Relaxed structures: R-3m Th3N4(01-15) on R-3 ZnSnF6(11-20)

2 cells of Th3N4(01-15) on 2 of ZnSnF6(11-20), with [2-1-10] along [2-201]; the film is strained by +2.7% and −4.9% in the plane and +2.7% along its normal. The learned potential PET-MAD placed the film on the substrate, for up to three pairs of terminations. DFT then relaxed up to 6 Å on each side of the interface, with the rest of the substrate held and the rest of the film rigid, and the same atoms of each slab alone.

The interface (96 F, 56 N, 16 Sn, 42 Th and 16 Zn atoms), relaxed in r2SCAN+rVV10:
226
Lattice="0.9266 7.3637 0 -10.9695 0 0 0 0 56" pbc="T T F"
F -8.329 7.104 7.488
F -2.844 7.104 7.488
F -5.605 6.766 8.372
F -0.12 6.766 8.372
F -7.996 1.997 8.551
F -2.511 1.997 8.551
Sn -7.284 7.358 9.049
Sn -1.799 7.358 9.049
Zn -7.654 3.557 9.524
Zn -2.169 3.557 9.524
F -7.655 5.417 9.699
F -2.171 5.417 9.699
F -5.843 3.164 10.132
F -0.359 3.164 10.132
F -9.8 0.506 10.152
F -4.315 0.506 10.152
F -7.216 0.467 10.751
F -1.732 0.467 10.751
F -8.764 3.103 11.065
F -3.279 3.103 11.065
F -10.237 5.457 11.064
F -4.752 5.457 11.064
Zn -5.498 0.005 11.673
Zn -0.013 0.005 11.673
Sn -10.483 3.679 11.862
Sn -4.998 3.679 11.862
F -5.299 1.848 12.507
F 0.186 1.848 12.507
F -6.745 4.214 12.615
F -1.261 4.214 12.615
F -8.369 6.84 12.703
F -2.885 6.84 12.703
F -5.643 6.837 13.344
F -0.158 6.837 13.344
F -8.002 1.823 13.548
F -2.517 1.823 13.548
F -9.514 4.231 13.478
F -4.029 4.231 13.478
Sn -8.227 0 14.287
Sn -2.742 0 14.287
Zn -7.764 3.682 14.287
Zn -2.279 3.682 14.287
F -7.526 5.541 15.026
F -2.041 5.541 15.026
F -9.919 0.547 15.157
F -4.434 0.547 15.157
F -6.04 3.14 15.178
F -0.555 3.14 15.178
F -7.209 0.542 15.896
F -1.724 0.542 15.896
F -8.814 3.135 15.917
F -3.329 3.135 15.917
F -4.796 5.504 16.048
F 0.689 5.504 16.048
Zn -5.485 0 16.787
Zn 0 0 16.787
Sn -5.021 3.682 16.787
Sn 0.463 3.682 16.787
F -10.732 1.859 17.526
F -5.247 1.859 17.526
F -6.714 4.229 17.657
F -1.229 4.229 17.657
F -8.319 6.822 17.678
F -2.834 6.822 17.678
F -9.488 4.223 18.396
F -4.003 4.223 18.396
F -5.609 6.817 18.417
F -0.124 6.817 18.417
F -8.002 1.823 18.548
F -2.517 1.823 18.548
Sn -8.227 0 19.287
Sn -2.742 0 19.287
Zn -7.764 3.682 19.287
Zn -2.279 3.682 19.287
F -7.526 5.541 20.026
F -2.041 5.541 20.026
F -9.919 0.547 20.157
F -4.434 0.547 20.157
F -6.04 3.14 20.178
F -0.555 3.14 20.178
F -7.209 0.542 20.896
F -1.724 0.542 20.896
F -8.814 3.135 20.917
F -3.329 3.135 20.917
F -4.796 5.504 21.048
F 0.689 5.504 21.048
Zn -5.485 0 21.787
Zn 0 0 21.787
Sn -5.021 3.682 21.787
Sn 0.463 3.682 21.787
F -5.251 1.862 22.526
F 0.223 1.859 22.518
F -6.693 4.242 22.68
F -1.227 4.194 22.671
F -2.886 6.78 22.72
F -8.318 6.859 22.677
F -9.487 4.174 23.405
F -4.007 4.189 23.404
F -5.596 6.791 23.394
F -7.947 1.814 23.534
F -0.153 6.863 23.485
F -2.593 1.733 23.595
Zn -2.281 3.586 24.263
Zn -7.71 3.671 24.289
Sn -1.899 7.286 24.344
Sn -7.257 7.359 24.27
F -2 5.426 24.985
F -7.719 5.572 24.985
F -9.885 0.607 25.137
F -0.594 2.976 25.231
F -4.463 0.374 25.375
F -6.097 3.146 25.375
F -3.393 2.976 25.834
F -5.251 5.61 25.782
F -7.26 0.563 25.912
F -8.773 3.042 25.876
F -1.846 0.411 26.026
F -10.285 5.417 26.066
Zn 0.892 7.257 26.527
Sn -10.443 3.51 26.765
Sn -4.869 3.936 26.762
Zn -4.726 7.207 26.96
F -3.318 5.202 27.291
F -10.75 1.587 27.566
F -0.957 4.142 27.85
F -7.293 5.839 28.242
F -9.407 4.303 28.273
F -8 1.976 28.378
N -5.209 3.535 28.642
N -4.638 7.317 28.817
Th -4.202 1.613 29.815
Th -7.386 3.838 29.828
Th -3.729 5.33 29.773
Th -7.755 0.144 29.859
N -1.598 6.905 30.199
Th -0.534 1.107 30.322
N -2.055 3.109 30.296
Th -0.092 4.762 30.301
N -9.282 6.458 30.579
N -9.789 2.778 30.677
N -6.508 1.963 30.81
N -6.022 5.542 30.787
N -3.933 1.569 32.023
N -3.427 5.271 32.001
N -0.552 1.018 32.666
Th -2.499 3.267 32.721
N -0.083 4.735 32.675
Th -2.026 6.954 32.729
Th -9.602 2.621 33.044
Th -9.121 6.287 33.027
Th -5.502 5.536 33.149
Th -5.979 1.861 33.164
N -8.236 0.481 33.452
N -7.781 4.181 33.466
N -4.647 3.58 34.001
N -4.186 7.255 34.005
N -1.894 3.073 34.94
N -1.431 6.755 34.94
N -9.594 2.49 35.577
N -9.13 6.172 35.577
Th -0.967 1.117 35.683
Th -0.504 4.798 35.683
Th -8.182 0.438 35.947
Th -7.719 4.12 35.947
Th -3.971 3.404 36.207
Th -3.508 7.086 36.207
N -6.313 2.049 36.325
N -5.85 5.731 36.325
N -3.043 1.447 36.947
N -2.58 5.129 36.947
N -0.361 0.93 37.875
N 0.102 4.612 37.875
N -8.061 0.347 38.511
N -7.597 4.029 38.511
Th -9.94 2.655 38.617
Th -9.477 6.337 38.617
Th -6.186 1.976 38.881
Th -5.723 5.658 38.881
Th -2.439 1.26 39.141
Th -1.975 4.942 39.141
N -4.317 3.587 39.26
N -3.854 7.269 39.26
N -1.047 2.985 39.881
N -0.584 6.667 39.881
N -9.335 2.468 40.809
N -8.871 6.15 40.809
N -6.065 1.885 41.445
N -5.601 5.567 41.445
Th -8.407 0.512 41.551
Th -7.944 4.193 41.551
Th -4.19 3.514 41.816
Th -3.727 7.196 41.816
Th -0.442 2.799 42.076
Th 0.021 6.481 42.076
N -2.784 1.444 42.194
N -2.321 5.126 42.194
N -10.484 0.842 42.816
N -10.02 4.524 42.816
N -7.802 0.358 43.733
N -7.339 4.04 43.733
N -4.151 3.431 44.349
N -3.687 7.113 44.349
Th -6.455 2.064 44.45
Th -5.992 5.746 44.45
Th -2.793 1.35 44.692
Th -2.33 5.032 44.692
Th -9.891 0.656 45.066
N -0.868 2.944 45.121
Th -9.427 4.338 45.066
N -0.405 6.626 45.121
N -8.454 2.344 45.737
N -7.99 6.026 45.737
N -5.848 1.85 46.671
N -5.384 5.532 46.671
N -2.847 1.294 47.115
N -2.383 4.976 47.115
N -10.623 0.866 47.44
Th -0.843 2.893 47.386
Th -4.583 3.581 47.435
N -10.16 4.548 47.44
Th -0.379 6.575 47.386
Th -4.12 7.263 47.435
Th -7.904 2.11 47.931
Th -7.44 5.792 47.931
N -7.01 0.132 48.575
N -6.547 3.814 48.575

The strained slab of R-3m Th3N4(01-15) alone (56 N and 42 Th atoms), relaxed in r2SCAN+rVV10:
98
Lattice="0.9266 7.3637 0 -10.9695 0 0 0 0 33.6" pbc="T T F"
N -5.937 0.186 7.041
N -5.473 3.867 7.041
Th -4.564 1.889 7.706
Th -4.101 5.57 7.706
N -1.93 3.068 8.143
N -1.466 6.75 8.143
Th -7.919 0.428 8.185
Th -0.693 1.038 8.206
Th -7.455 4.11 8.185
Th -0.229 4.72 8.206
N -9.686 2.609 8.474
N -9.222 6.29 8.474
N -6.656 2.151 8.971
N -6.193 5.833 8.971
N -4.01 1.595 9.915
N -3.547 5.277 9.915
N -0.621 0.98 10.533
N -0.158 4.662 10.533
Th -2.582 3.284 10.613
Th -2.119 6.965 10.613
Th -9.697 2.572 10.959
Th -9.234 6.253 10.96
Th -6.015 1.892 11.196
Th -5.552 5.574 11.196
N -8.34 0.506 11.309
N -7.877 4.188 11.309
N -4.685 3.596 11.948
N -4.221 7.277 11.948
N -1.949 3.062 12.858
N -1.486 6.744 12.858
N -9.648 2.479 13.495
N -9.185 6.161 13.495
Th -1.021 1.105 13.601
Th -0.558 4.787 13.601
Th -8.237 0.426 13.865
Th -7.774 4.108 13.865
Th -4.026 3.393 14.125
Th -3.563 7.074 14.125
N -6.368 2.038 14.243
N -5.905 5.72 14.243
N -3.098 1.436 14.865
N -2.635 5.118 14.865
N -0.416 0.919 15.793
N 0.047 4.6 15.793
N -8.115 0.336 16.429
N -7.652 4.018 16.429
Th -9.995 2.644 16.535
Th -9.531 6.326 16.535
Th -6.241 1.965 16.799
Th -5.777 5.647 16.799
Th -2.493 1.249 17.059
Th -2.03 4.931 17.059
N -4.372 3.576 17.178
N -3.908 7.258 17.178
N -1.102 2.974 17.799
N -0.638 6.656 17.799
N -9.389 2.457 18.727
N -8.926 6.139 18.727
N -6.119 1.874 19.363
N -5.656 5.556 19.363
Th -8.462 0.5 19.469
Th -7.998 4.182 19.469
Th -4.244 3.503 19.734
Th -3.781 7.185 19.734
Th -0.497 2.788 19.994
Th -0.033 6.469 19.994
N -2.839 1.433 20.112
N -2.375 5.114 20.112
N -10.538 0.831 20.734
N -10.075 4.513 20.734
N -7.857 0.347 21.651
N -7.393 4.029 21.651
N -4.205 3.42 22.267
N -3.742 7.102 22.267
Th -6.51 2.053 22.368
Th -6.046 5.734 22.368
Th -2.848 1.339 22.61
Th -2.384 5.02 22.61
Th -9.945 0.645 22.984
N -0.923 2.933 23.04
Th -9.482 4.327 22.984
N -0.46 6.614 23.04
N -8.508 2.333 23.655
N -8.045 6.015 23.655
N -5.902 1.839 24.589
N -5.439 5.521 24.589
N -2.901 1.283 25.033
N -2.438 4.965 25.033
Th -0.897 2.882 25.304
Th -0.434 6.564 25.304
N -10.678 0.855 25.358
Th -4.638 3.57 25.353
N -10.214 4.537 25.358
Th -4.174 7.252 25.353
Th -7.958 2.099 25.849
Th -7.495 5.78 25.849
N -7.064 0.12 26.493
N -6.601 3.802 26.493
